Relaxed structures: Imm2 Cu2GeTe3(010) on Fm-3m TiN(100)

2 cells of Cu2GeTe3(010) on 6 of TiN(100), with [001] along [011]; the film is strained by +4.9% and +1.7% in the plane and −2.1% along its normal. The learned potential PET-MAD placed the film on the substrate, for up to three pairs of terminations. DFT then relaxed up to 6 Å on each side of the interface, with the rest of the substrate held and the rest of the film rigid, and the same atoms of each slab alone.

The interface (8 Cu, 4 Ge, 36 N, 12 Te and 36 Ti atoms), relaxed in r2SCAN+rVV10:
96
Lattice="5.9858 0 0 0 8.9787 0 0 0 38.4" pbc="T T F"
N 0.001 0 7.48
N 2.994 0 7.48
N 0.001 2.993 7.48
N 2.994 2.993 7.48
N 0.001 5.985 7.48
N 2.994 5.985 7.48
Ti 1.496 1.494 7.662
Ti 4.489 1.494 7.662
Ti 1.496 4.487 7.662
Ti 4.489 4.487 7.662
Ti 1.496 7.48 7.662
Ti 4.489 7.48 7.662
N 1.496 1.495 9.643
N 4.489 1.495 9.643
N 1.496 4.488 9.643
N 4.489 4.488 9.643
N 1.496 7.481 9.643
N 4.489 7.481 9.643
Ti 2.991 2.991 9.663
Ti 5.984 2.991 9.663
Ti 2.991 5.984 9.663
Ti 5.984 5.984 9.663
Ti 2.991 8.977 9.663
Ti 5.984 8.977 9.663
Ti 1.494 1.496 11.743
Ti 4.487 1.496 11.743
Ti 1.494 4.489 11.743
Ti 4.487 4.489 11.743
Ti 1.494 7.482 11.743
Ti 4.487 7.482 11.743
N -0.001 2.992 11.773
N 2.992 2.992 11.773
N -0.001 5.984 11.773
N 2.992 5.984 11.773
N -0.001 8.977 11.773
N 2.992 8.977 11.773
N 1.496 1.495 13.847
N 4.486 1.496 13.845
N 1.496 7.481 13.847
N 4.487 7.48 13.845
Ti 0.001 2.993 13.894
Ti 2.99 2.997 13.903
N 1.496 4.488 13.863
N 4.487 4.488 13.852
Ti 0.001 5.983 13.894
Ti 2.99 5.979 13.903
Ti 2.992 8.977 13.889
Ti 5.983 8.978 13.901
N 0.001 0 16
N 2.992 -0.001 15.989
Ti 1.48 1.503 15.961
Ti 4.505 1.503 15.954
N 2.992 2.996 16.008
N 5.985 2.994 16.001
Ti 1.472 4.488 15.98
Ti 4.514 4.488 15.974
N 2.992 5.982 16.008
N 5.985 5.983 16.001
Ti 1.48 7.475 15.961
Ti 4.505 7.474 15.953
Ti 0.003 0 18.009
Ti 3.014 2.971 17.991
Ti 3.015 6.005 17.99
Ti 2.998 8.978 17.973
N 1.52 1.486 18.057
N 4.466 1.482 18.074
Ti 5.955 2.968 18.061
N 4.485 4.489 18.115
Ti 5.956 6.011 18.061
N 1.52 7.493 18.057
N 4.466 7.496 18.073
N 1.521 4.489 18.172
Cu 1.586 4.49 20.185
Te 0.29 2.316 20.834
Te 0.292 6.666 20.833
Cu 1.176 0.002 21.065
Te 2.976 4.491 22.417
Te 3.203 0.002 22.544
Ge 4.539 2.333 22.801
Ge 4.54 6.65 22.799
Cu 1.553 0.001 24.58
Cu 1.533 4.491 24.608
Te 0.234 2.251 24.796
Te 0.234 6.73 24.796
Te 3.204 0.002 26.59
Te 3.204 4.491 26.59
Cu 4.52 2.245 26.707
Cu 4.52 6.734 26.707
Ge 1.694 0.003 28.73
Te 0.129 2.247 28.746
Ge 1.694 4.492 28.73
Te 0.129 6.736 28.746
Cu 4.068 2.239 30.213
Cu 4.068 6.729 30.213
Te 3.091 4.487 30.892
Te 3.091 8.976 30.892

The strained slab of Imm2 Cu2GeTe3(010) alone (8 Cu, 4 Ge and 12 Te atoms), relaxed in r2SCAN+rVV10:
24
Lattice="5.9858 0 0 0 8.9787 0 0 0 24" pbc="T T F"
Te 0.097 2.241 6.791
Te 0.097 6.73 6.791
Cu 1.064 4.486 7.413
Cu 1.064 8.975 7.412
Te 3.071 4.487 8.904
Te 3.071 8.976 8.904
Ge 4.681 2.243 8.955
Ge 4.681 6.732 8.955
Cu 1.517 4.488 10.971
Cu 1.517 8.977 10.971
Te 0.206 2.243 11.1
Te 0.206 6.732 11.1
Te 3.189 4.487 12.933
Te 3.189 8.977 12.933
Cu 4.505 2.241 13.05
Cu 4.505 6.731 13.05
Te 0.115 2.243 15.089
Ge 1.68 4.488 15.074
Te 0.115 6.732 15.089
Ge 1.68 8.978 15.074
Cu 4.053 2.236 16.556
Cu 4.053 6.725 16.556
Te 3.076 4.484 17.235
Te 3.076 8.973 17.235
